Relaxed crystal structures

N2O4 (P21/c), relaxed in r2SCAN+rVV10:
{"group": "P2_1/c", "cell": {"a": 5.814, "b": 4.573, "c": 6.295, "beta": 119.29}, "sites": [["N", "4e", 0.1628, 0.0058, 0.0187], ["O", "4e", 0.2032, 0.6875, 0.4152], ["O", "4e", 0.2894, 0.2039, 0.1418]]}

Sr2GaSnN (P21/m), relaxed in r2SCAN+rVV10:
{"group": "P2_1/m", "cell": {"a": 7.491, "b": 4.238, "c": 8.218, "beta": 109.63}, "sites": [["Sr", "2e", 0.345, 0.25, 0.289], ["Sr", "2e", 0.3038, 0.25, 0.8622], ["Ga", "2e", 0.9128, 0.25, 0.95], ["Sn", "2e", 0.8809, 0.25, 0.526], ["N", "2e", 0.6463, 0.25, 0.91]]}
